Relaxed structures from a DFT study of Mg on Si's site at the 30° Shockley partial in Si (Fd-3m)

They can include metastable forms and reference structures, such as a clean host or a free molecule. Learned potentials proposed many of the starting structures, and made any amorphous part.

The defect in the dipole's cell (MgSi575, charge -2), relaxed in r2SCAN:
576
Lattice="20.5541 -18.8822 0.9265 19.5229 18.8822 -0.7957 0 0 15.3992" pbc="T T T"
Si 11.99 9.029 -0.318
Si 27.566 9.824 -0.265
Si 16.499 5.889 -0.15
Si 25.38 6.675 -0.179
Si 25.359 9.022 -0.186
Si 14.23 9.813 -0.198
Si 14.254 12.182 -0.172
Si 21.019 2.739 -0.05
Si 16.55 3.532 -0.086
Si 23.227 3.529 -0.077
Si 23.172 5.882 -0.128
Si 18.725 6.668 -0.123
Si 18.705 9.025 -0.136
Si 20.929 9.807 -0.133
Si 20.938 12.164 -0.102
Si 16.497 12.957 -0.108
Si 23.157 12.95 -0.13
Si 23.196 15.306 -0.063
Si 16.56 15.318 -0.032
Si 18.802 16.104 -0.012
Si 12.379 -0.411 0.14
Si 14.552 0.387 0.066
Si 21.12 0.385 0.055
Si 25.768 -2.75 0.241
Mg 30.39 -3.392 0.326
Si 12.421 -2.779 0.265
Si 28.101 -6.696 0.402
Si 10.287 -6.035 0.436
Si 10.284 -3.727 0.437
Si 30.326 -5.942 0.524
Si 8.047 -6.726 0.556
Si 5.878 -2.773 0.672
Si 5.951 -0.392 0.85
Si 32.768 -2.666 0.924
Si 3.787 0.41 0.943
Si 39.55 -0.409 1.072
Si 37.358 0.394 1.126
Si 4.063 2.764 1.164
Si 6.331 3.53 1.244
Si 32.892 -0.356 1.328
Si 6.377 5.894 1.318
Si 33.113 3.602 1.438
Si 33.131 5.941 1.481
Si 8.626 6.651 1.518
Si 28.699 6.715 1.607
Si 28.686 9.053 1.63
Si 10.892 9.819 1.604
Si 9.185 -0.624 1.717
Si 10.949 2.694 1.679
Si 30.906 2.852 1.653
Si 13.136 5.877 1.68
Si 26.501 5.899 1.732
Si 15.355 9.032 1.74
Si 24.251 9.801 1.75
Si 24.35 2.742 1.846
Si 13.174 3.515 1.76
Si 26.547 3.549 1.779
Si 19.842 5.881 1.81
Si 15.367 6.67 1.759
Si 22.059 6.664 1.799
Si 22.036 9.017 1.788
Si 17.588 9.811 1.786
Si 24.252 12.15 1.777
Si 17.605 12.171 1.818
Si 19.836 12.954 1.833
Si 28.83 -0.4 1.949
Si 24.482 0.387 1.928
Si 17.679 2.743 1.861
Si 19.897 3.526 1.864
Si 19.892 15.312 1.906
Si 22.115 16.108 1.886
Si 15.596 -0.401 2.04
Si 22.275 -0.401 1.971
Si 11.245 0.368 2.036
Si 17.801 0.391 2
Si 17.96 -16.118 2.099
Si 20.185 -15.32 2.08
Si 20.176 -3.534 2.109
Si 15.723 -2.755 2.126
Si 22.392 -2.755 2.112
Si 20.239 -12.962 2.152
Si 15.819 -12.159 2.206
Si 22.468 -12.178 2.167
Si 15.821 -9.81 2.23
Si 22.488 -9.817 2.197
Si 18.037 -9.026 2.192
Si 24.72 -9.038 2.24
Si 18.017 -6.673 2.178
Si 24.722 -6.672 2.219
Si 13.57 -5.906 2.242
Si 20.234 -5.889 2.167
Si 13.526 -3.553 2.191
Si 26.903 -3.511 2.232
Si 11.386 -9.065 2.349
Si 26.953 -5.881 2.286
Si 9.169 -2.884 2.328
Si 30.903 0.586 2.254
Si 29.204 -9.851 2.398
Si 11.374 -6.728 2.371
Si 29.09 -2.697 2.357
Si 31.452 -6.7 2.46
Si 6.941 -5.956 2.501
Si 6.961 -3.617 2.547
Si 33.697 -5.904 2.672
Si 7.256 0.365 2.698
Si 33.829 -3.538 2.782
Si 36.067 -2.783 2.869
Si 2.717 -0.405 2.862
Si 0.526 0.398 2.916
Si 36.305 -0.419 3.058
Si 34.156 0.424 3.158
Si 7.477 2.706 3.151
Si 34.21 2.789 3.324
Si 32.026 6.716 3.424
Si 9.747 3.433 3.537
Si 29.787 3.712 3.538
Si 9.754 5.823 3.478
Si 29.787 6.02 3.542
Si 12.001 9.004 3.545
Si 11.995 6.632 3.589
Si 27.58 9.81 3.583
Si 14.317 2.735 3.727
Si 27.638 2.787 3.716
Si 16.493 5.885 3.701
Si 23.181 5.881 3.72
Si 18.72 6.667 3.727
Si 25.391 6.677 3.668
Si 18.704 9.024 3.713
Si 25.366 9.025 3.663
Si 14.233 9.812 3.659
Si 20.929 9.809 3.716
Si 14.252 12.183 3.679
Si 20.944 12.166 3.746
Si 23.166 12.954 3.717
Si 27.698 0.426 3.814
Si 21.027 2.741 3.797
Si 16.542 3.527 3.765
Si 23.235 3.527 3.769
Si 16.499 12.951 3.752
Si 23.217 15.312 3.782
Si 18.956 -0.396 3.916
Si 25.532 -0.402 3.9
Si 14.437 0.385 3.946
Si 21.161 0.388 3.892
Si 16.594 15.309 3.852
Si 18.819 16.105 3.862
Si 21.274 -16.115 3.998
Si 23.516 -15.32 4.022
Si 16.846 -3.541 4.05
Si 19.053 -2.75 4.024
Si 12.225 -0.429 4.046
Si 16.891 -15.302 4.051
Si 16.922 -12.95 4.113
Si 23.577 -12.96 4.095
Si 19.139 -12.167 4.086
Si 19.147 -9.812 4.115
Si 21.369 -9.03 4.117
Si 21.353 -6.674 4.102
Si 16.902 -5.893 4.104
Si 23.577 -5.894 4.126
Si 23.502 -3.537 4.073
Si 12.413 -2.775 4.121
Si 25.717 -2.756 4.094
Si 25.819 -12.183 4.16
Si 12.507 -9.835 4.244
Si 25.848 -9.815 4.179
Si 14.711 -9.029 4.164
Si 14.692 -6.68 4.155
Si 28.101 -6.651 4.24
Si 28.089 -9.033 4.294
Si 10.244 -5.915 4.293
Si 30.342 -5.831 4.335
Si 10.224 -3.554 4.299
Si 30.334 -3.435 4.275
Si 8.045 -6.726 4.407
Si 5.919 -2.791 4.515
Si 6.132 -0.429 4.638
Si 32.635 -2.734 4.658
Si 3.924 0.393 4.747
Si 30.937 0.602 4.705
Si 32.995 -0.399 5.03
Si 39.502 -0.407 4.969
Si 37.312 0.397 5.034
Si 4.083 2.758 5.003
Si 6.346 3.523 5.077
Si 6.387 5.891 5.159
Si 33.128 3.619 5.263
Si 33.135 5.954 5.329
Si 30.929 2.856 5.366
Si 8.633 6.65 5.363
Si 10.88 9.845 5.429
Si 10.922 2.679 5.545
Si 13.13 5.858 5.541
Si 28.695 6.722 5.504
Si 28.686 9.058 5.504
Si 13.161 3.494 5.62
Si 26.536 3.562 5.637
Si 26.493 5.91 5.596
Si 15.362 6.66 5.613
Si 22.06 6.664 5.643
Si 15.356 9.024 5.592
Si 22.036 9.017 5.635
Si 17.591 9.803 5.639
Si 24.25 9.803 5.596
Si 24.248 12.15 5.629
Si 28.98 -0.368 5.66
Si 17.682 2.745 5.706
Si 24.343 2.745 5.704
Si 19.898 3.528 5.709
Si 19.843 5.882 5.656
Si 17.611 12.163 5.669
Si 19.843 12.951 5.683
Si 22.136 16.108 5.734
Si 15.63 -0.404 5.842
Si 22.247 -0.401 5.849
Si 17.824 0.393 5.819
Si 24.447 0.389 5.818
Si 19.914 15.308 5.762
Si 20.184 -15.316 5.939
Si 17.957 -16.114 5.961
Si 20.237 -12.958 6.005
Si 22.466 -12.17 6.021
Si 22.49 -9.811 6.046
Si 18.037 -9.025 6.044
Si 18.013 -6.672 6.033
Si 20.229 -5.89 6.02
Si 13.529 -3.557 6.038
Si 20.16 -3.535 5.968
Si 26.921 -3.506 6.044
Si 15.725 -2.757 5.965
Si 22.371 -2.755 5.972
Si 11.089 0.348 5.987
Si 15.824 -12.154 6.052
Si 15.821 -9.806 6.081
Si 24.724 -9.029 6.092
Si 24.719 -6.665 6.066
Si 13.574 -5.909 6.084
Si 26.956 -5.876 6.138
Si 29.169 -2.7 6.127
Si 29.205 -9.848 6.248
Si 11.386 -9.068 6.174
Si 11.378 -6.732 6.172
Si 31.442 -6.651 6.311
Si 9.145 -2.873 6.305
Si 6.936 -5.959 6.354
Si 6.947 -3.622 6.425
Si 33.69 -5.893 6.524
Si 33.727 -3.521 6.611
Si 35.997 -2.767 6.686
Si 2.783 -0.403 6.663
Si 0.59 0.4 6.731
Si 7.092 0.396 6.652
Si 36.154 -0.401 6.941
Si 9.141 -0.621 6.962
Si 33.943 0.417 7.05
Si 7.448 2.726 7.021
Si 34.156 2.781 7.17
Si 9.746 5.832 7.331
Si 32.026 6.719 7.275
Si 9.733 3.444 7.392
Si 29.849 3.543 7.371
Si 29.828 5.904 7.383
Si 11.986 6.652 7.43
Si 11.99 9.034 7.384
Si 27.565 9.827 7.434
Si 27.657 2.765 7.545
Si 25.373 6.689 7.517
Si 25.356 9.032 7.513
Si 14.231 9.815 7.502
Si 14.251 12.185 7.529
Si 27.856 0.416 7.607
Si 14.335 2.726 7.573
Si 21.013 2.742 7.648
Si 16.551 3.531 7.614
Si 23.221 3.532 7.619
Si 16.5 5.887 7.551
Si 23.169 5.885 7.571
Si 18.727 6.665 7.577
Si 18.709 9.022 7.565
Si 20.932 9.805 7.567
Si 20.941 12.162 7.599
Si 23.161 12.95 7.571
Si 16.497 12.955 7.592
Si 23.209 15.305 7.638
Si 25.638 -0.396 7.717
Si 21.111 0.389 7.75
Si 16.555 15.316 7.671
Si 18.802 16.106 7.691
Si 21.291 -16.113 7.844
Si 12.38 -0.412 7.839
Si 18.908 -0.397 7.775
Si 14.553 0.382 7.765
Si 16.859 -15.318 7.903
Si 23.53 -15.32 7.864
Si 23.583 -12.961 7.939
Si 19.129 -12.173 7.938
Si 16.826 -3.538 7.902
Si 23.529 -3.533 7.904
Si 19.028 -2.751 7.874
Si 25.76 -2.748 7.935
Si 16.907 -12.961 7.965
Si 25.826 -12.189 8.005
Si 19.146 -9.816 7.964
Si 25.849 -9.819 8.028
Si 14.704 -9.033 8.016
Si 21.37 -9.03 7.968
Si 14.68 -6.684 8.008
Si 21.356 -6.672 7.95
Si 16.89 -5.892 7.956
Si 23.583 -5.891 7.976
Si 12.421 -2.779 7.965
Si 12.49 -9.818 8.096
Si 28.088 -9.035 8.147
Si 28.09 -6.653 8.099
Si 10.288 -6.034 8.135
Si 10.284 -3.727 8.136
Si 30.322 -3.439 8.129
Si 30.329 -5.832 8.206
Si 8.048 -6.725 8.255
Si 5.888 -2.773 8.373
Si 32.596 -2.722 8.545
Si 5.955 -0.392 8.55
Si 3.792 0.412 8.645
Si 39.549 -0.407 8.774
Si 37.355 0.394 8.83
Si 4.066 2.767 8.864
Si 6.333 3.533 8.943
Si 32.82 -0.378 8.992
Si 6.378 5.898 9.019
Si 33.112 3.606 9.137
Si 33.13 5.945 9.181
Si 8.628 6.652 9.218
Si 30.901 2.874 9.346
Si 28.697 6.719 9.304
Si 28.686 9.056 9.33
Si 10.878 9.846 9.284
Si 9.187 -0.625 9.417
Si 10.95 2.693 9.379
Si 13.141 5.867 9.373
Si 26.495 5.913 9.423
Si 15.355 9.034 9.441
Si 24.344 2.746 9.54
Si 13.177 3.508 9.456
Si 26.535 3.567 9.462
Si 19.842 5.88 9.511
Si 15.367 6.67 9.459
Si 22.059 6.664 9.499
Si 22.037 9.017 9.489
Si 17.59 9.81 9.485
Si 24.252 9.804 9.452
Si 17.604 12.169 9.519
Si 24.254 12.151 9.478
Si 19.836 12.953 9.531
Si 28.822 -0.376 9.623
Si 24.468 0.39 9.62
Si 17.679 2.743 9.562
Si 19.896 3.526 9.566
Si 19.902 15.311 9.599
Si 22.123 16.108 9.581
Si 15.596 -0.403 9.741
Si 22.263 -0.399 9.663
Si 11.246 0.367 9.736
Si 17.8 0.391 9.701
Si 17.961 -16.118 9.8
Si 20.186 -15.32 9.781
Si 20.16 -3.536 9.8
Si 15.72 -2.756 9.829
Si 22.37 -2.754 9.796
Si 20.239 -12.962 9.852
Si 15.818 -12.159 9.906
Si 22.468 -12.177 9.867
Si 15.819 -9.81 9.93
Si 22.488 -9.817 9.896
Si 18.035 -9.027 9.892
Si 24.721 -9.037 9.943
Si 18.014 -6.674 9.878
Si 24.711 -6.673 9.919
Si 13.569 -5.905 9.943
Si 20.23 -5.891 9.867
Si 13.523 -3.553 9.893
Si 26.898 -3.52 9.906
Si 11.384 -9.062 10.049
Si 26.943 -5.885 9.999
Si 9.172 -2.884 10.029
Si 29.134 -2.71 9.975
Si 30.884 0.615 9.958
Si 29.202 -9.847 10.103
Si 11.374 -6.725 10.071
Si 31.44 -6.648 10.181
Si 6.943 -5.956 10.201
Si 6.966 -3.618 10.249
Si 33.693 -5.9 10.376
Si 7.258 0.365 10.398
Si 33.729 -3.534 10.47
Si 36.007 -2.777 10.533
Si 2.718 -0.405 10.56
Si 0.527 0.399 10.616
Si 36.281 -0.42 10.75
Si 34.111 0.374 10.852
Si 7.477 2.706 10.85
Si 34.191 2.758 11.014
Si 32.024 6.719 11.124
Si 9.747 3.433 11.235
Si 29.786 3.718 11.237
Si 9.754 5.823 11.176
Si 29.784 6.026 11.241
Si 12 9.002 11.222
Si 11.996 6.63 11.268
Si 27.581 9.809 11.285
Si 14.317 2.735 11.427
Si 27.63 2.804 11.382
Si 16.493 5.885 11.4
Si 23.182 5.881 11.42
Si 18.72 6.667 11.427
Si 25.392 6.676 11.368
Si 18.704 9.025 11.413
Si 25.366 9.025 11.364
Si 14.228 9.818 11.354
Si 20.929 9.808 11.416
Si 14.241 12.192 11.396
Si 20.944 12.166 11.445
Si 16.491 12.955 11.445
Si 23.166 12.954 11.418
Si 27.661 0.456 11.482
Si 21.027 2.741 11.497
Si 16.543 3.527 11.465
Si 23.235 3.527 11.469
Si 16.575 15.315 11.515
Si 23.217 15.311 11.482
Si 18.807 16.104 11.534
Si 18.956 -0.396 11.615
Si 25.508 -0.397 11.589
Si 14.438 0.385 11.647
Si 21.161 0.387 11.593
Si 21.275 -16.115 11.698
Si 16.876 -15.318 11.748
Si 23.516 -15.32 11.722
Si 23.488 -3.54 11.737
Si 19.054 -2.75 11.724
Si 12.226 -0.429 11.746
Si 16.913 -12.961 11.812
Si 23.576 -12.961 11.795
Si 19.132 -12.174 11.785
Si 19.143 -9.817 11.813
Si 21.366 -9.034 11.817
Si 21.35 -6.677 11.801
Si 16.902 -5.892 11.805
Si 23.574 -5.897 11.829
Si 16.847 -3.54 11.751
Si 12.414 -2.774 11.824
Si 25.693 -2.752 11.772
Si 25.818 -12.184 11.861
Si 12.506 -9.833 11.944
Si 25.846 -9.816 11.883
Si 14.711 -9.029 11.865
Si 14.692 -6.68 11.855
Si 28.086 -9.035 12.001
Si 28.092 -6.653 11.955
Si 10.244 -5.914 11.994
Si 10.225 -3.554 12.002
Si 30.295 -3.427 11.971
Si 8.045 -6.727 12.108
Si 30.327 -5.826 12.075
Si 5.92 -2.792 12.215
Si 6.132 -0.43 12.337
Si 32.601 -2.743 12.4
Si 3.924 0.391 12.446
Si 30.911 0.607 12.411
Si 39.493 -0.41 12.659
Si 37.299 0.392 12.731
Si 4.082 2.755 12.703
Si 32.962 -0.409 12.751
Si 6.345 3.52 12.775
Si 6.385 5.886 12.859
Si 33.124 3.614 12.957
Si 33.135 5.949 13.025
Si 30.923 2.858 13.068
Si 8.631 6.649 13.061
Si 10.892 9.821 13.105
Si 10.922 2.68 13.244
Si 13.127 5.866 13.233
Si 28.696 6.719 13.207
Si 28.686 9.056 13.205
Si 28.91 -0.32 13.31
Si 13.159 3.499 13.315
Si 26.542 3.548 13.335
Si 26.497 5.899 13.292
Si 15.36 6.662 13.309
Si 22.061 6.664 13.344
Si 15.352 9.026 13.288
Si 22.035 9.016 13.336
Si 17.586 9.808 13.335
Si 24.25 9.8 13.299
Si 24.248 12.148 13.33
Si 17.684 2.745 13.407
Si 24.345 2.743 13.404
Si 19.9 3.527 13.411
Si 19.844 5.881 13.357
Si 17.608 12.168 13.365
Si 19.839 12.953 13.378
Si 19.898 15.311 13.447
Si 22.125 16.108 13.426
Si 15.632 -0.402 13.544
Si 22.249 -0.403 13.549
Si 17.827 0.392 13.521
Si 24.447 0.389 13.525
Si 20.179 -15.32 13.637
Si 17.952 -16.12 13.657
Si 20.234 -12.962 13.704
Si 22.463 -12.174 13.72
Si 22.487 -9.813 13.745
Si 18.037 -9.025 13.744
Si 18.015 -6.673 13.732
Si 20.232 -5.891 13.721
Si 13.533 -3.557 13.74
Si 20.174 -3.535 13.662
Si 26.867 -3.496 13.703
Si 15.729 -2.755 13.668
Si 22.389 -2.756 13.666
Si 29.027 -2.601 13.713
Si 11.088 0.349 13.687
Si 15.822 -12.156 13.751
Si 15.822 -9.807 13.78
Si 24.719 -9.032 13.795
Si 24.725 -6.665 13.77
Si 13.575 -5.909 13.785
Si 11.386 -9.068 13.874
Si 11.378 -6.732 13.872
Si 26.957 -5.869 13.852
Si 29.205 -9.852 13.953
Si 31.436 -6.697 14.038
Si 9.143 -2.873 14.007
Si 6.935 -5.959 14.055
Si 6.944 -3.622 14.126
Si 33.673 -5.885 14.239
Si 33.756 -3.508 14.348
Si 36.015 -2.772 14.361
Si 2.777 -0.404 14.358
Si 0.583 0.394 14.425
Si 7.09 0.395 14.352
Si 36.15 -0.407 14.638
Si 9.141 -0.621 14.661
Si 7.447 2.725 14.721
Si 33.944 0.424 14.757
Si 34.157 2.784 14.864
Si 9.746 5.832 15.03
Si 32.027 6.715 14.974
Si 9.732 3.444 15.091
Si 29.849 3.536 15.081
Si 29.83 5.898 15.086
Si 11.986 6.651 15.128
Si 27.86 0.408 15.323
Si 14.331 2.734 15.273
Si 27.657 2.754 15.253
Si 25.643 -0.399 15.421
Si 21.284 -16.121 15.541
Si 18.914 -0.398 15.477
Si 16.859 -15.316 15.6
Si 23.522 -15.33 15.562
Si 23.573 -12.975 15.638
Si 19.13 -12.172 15.637
Si 16.838 -3.538 15.602
Si 23.54 -3.53 15.609
Si 19.045 -2.752 15.575
Si 16.908 -12.96 15.664
Si 25.811 -12.209 15.704
Si 19.147 -9.815 15.664
Si 25.834 -9.848 15.726
Si 14.705 -9.034 15.715
Si 21.371 -9.03 15.668
Si 14.682 -6.684 15.708
Si 21.36 -6.671 15.651
Si 16.893 -5.892 15.656
Si 23.587 -5.89 15.678
Si 12.492 -9.821 15.795
Si 28.058 -9.059 15.844
